Relaxed structures: Zn0.4375Cd0.5625Te/Zn0.0625Mg0.9375Te on Zn0.1875Cd0.8125Te(001)

Each layer is strained to the substrate's lattice, and an alloy is one quasirandom cell.

Bulk Zn0.0625Mg0.9375Te, strained in its (001) plane (15 Mg, 16 Te and 1 Zn atoms), relaxed in r2SCAN+rVV10:
32
Lattice="9.1146 0 0 0 9.1146 0 0 0 12.8183" pbc="T T T"
Mg 0 4.557 0.775
Mg 4.558 4.557 0.8
Zn 0.001 9.112 0.802
Mg 4.557 9.114 0.823
Te 2.194 9.113 2.342
Te 6.921 9.113 2.342
Te 2.273 4.557 2.392
Te 6.842 4.557 2.392
Mg 2.267 2.274 3.987
Mg 6.848 2.274 3.986
Mg 2.267 6.839 3.988
Mg 6.847 6.839 3.986
Te 0 2.278 5.607
Te 4.557 2.272 5.585
Te -0.001 6.836 5.608
Te 4.557 6.842 5.586
Mg 0 0 7.212
Mg 4.557 0 7.209
Mg 0 4.557 7.208
Mg 4.557 4.557 7.208
Te 2.28 0.001 8.815
Te 6.834 0.005 8.814
Te 2.272 4.557 8.832
Te 6.842 4.559 8.832
Mg 2.274 2.271 10.44
Mg 6.839 2.274 10.441
Mg 2.275 6.845 10.438
Mg 6.841 6.849 10.435
Te 4.556 2.274 12.029
Te 4.559 6.84 12.026
Te 0 2.192 12.078
Te 0 6.92 12.076

A superlattice of the two layers (14 Cd, 22 Mg, 48 Te and 12 Zn atoms), relaxed in r2SCAN:
96
Lattice="9.1146 0 0 0 9.1146 0 0 0 37.7794" pbc="T T T"
Zn 0.024 0.023 0.678
Cd 4.528 0.018 0.679
Zn 0.024 4.532 0.705
Cd 4.526 4.532 0.695
Te 6.939 0 2.156
Te 2.17 0.089 2.241
Te 6.944 4.556 2.196
Te 2.162 4.455 2.284
Zn 2.202 2.249 3.796
Cd 6.88 2.26 3.834
Cd 2.223 6.846 3.82
Cd 6.899 6.853 3.832
Te 4.423 2.271 5.267
Te 0.11 2.167 5.428
Te 4.557 6.834 5.405
Te 0.006 6.943 5.56
Zn 0.037 0.038 7.028
Cd 4.508 0.043 7.013
Cd 0.037 4.514 7
Cd 4.5 4.506 7.002
Te 6.939 0.112 8.505
Te 6.837 4.445 8.593
Te 2.163 9.114 8.628
Te 2.257 4.558 8.718
Zn 2.227 2.255 10.083
Zn 6.907 2.254 10.071
Zn 2.211 6.858 10.099
Cd 6.895 6.86 10.083
Te 4.565 2.258 11.396
Te 4.443 6.844 11.52
Te 0.007 2.276 11.6
Te 0.108 6.836 11.719
Zn 0.032 0.038 13.1
Cd 4.511 0.041 13.116
Zn 0.032 4.517 13.104
Cd 4.508 4.505 13.105
Te 6.939 0.007 14.56
Te 6.94 4.551 14.578
Te 2.162 0.117 14.689
Te 2.155 4.43 14.709
Cd 6.875 2.266 16.247
Cd 2.225 6.842 16.214
Cd 6.897 6.849 16.219
Zn 2.2 2.256 16.264
Te 4.442 2.276 17.718
Te 4.561 6.838 17.803
Te 0.082 2.205 17.882
Te 0.004 6.916 17.96
Zn 0.024 0.022 19.418
Mg 4.547 0.023 19.364
Mg 0.015 4.541 19.417
Mg 4.541 4.535 19.356
Te 2.226 0.009 20.937
Te 6.903 0.027 20.895
Te 6.819 4.543 20.958
Te 2.296 4.556 20.996
Mg 6.848 6.855 22.525
Mg 2.274 2.269 22.571
Mg 6.848 2.27 22.56
Mg 2.274 6.852 22.56
Te 4.571 6.844 24.145
Te 0 2.283 24.176
Te 4.565 2.277 24.161
Te 9.108 6.838 24.16
Mg 0.001 -0.001 25.767
Mg 4.563 -0.001 25.763
Mg 0.001 4.564 25.774
Mg 4.564 4.564 25.772
Te 2.284 0.001 27.36
Te 6.838 0.004 27.363
Te 2.277 4.56 27.388
Te 6.846 4.56 27.392
Mg 2.274 2.265 28.986
Mg 6.847 2.266 28.986
Mg 2.275 6.854 28.983
Mg 6.847 6.856 28.983
Te 0.002 2.199 30.613
Te 4.562 2.277 30.576
Te 4.562 6.841 30.57
Te 0.003 6.917 30.605
Mg 0 4.562 32.122
Zn 0.002 9.111 32.137
Mg 4.565 4.562 32.169
Mg 4.565 9.113 32.179
Te 2.259 4.565 33.73
Te 6.864 4.572 33.747
Te 2.185 9.108 33.673
Te 6.939 9.102 33.688
Mg 2.213 2.268 35.289
Mg 6.909 2.268 35.299
Mg 2.216 6.847 35.317
Mg 6.913 6.847 35.353
Te 4.556 2.274 36.771
Te 4.545 6.835 36.823
Te 0.008 2.284 37
Te 0.029 6.83 37.05
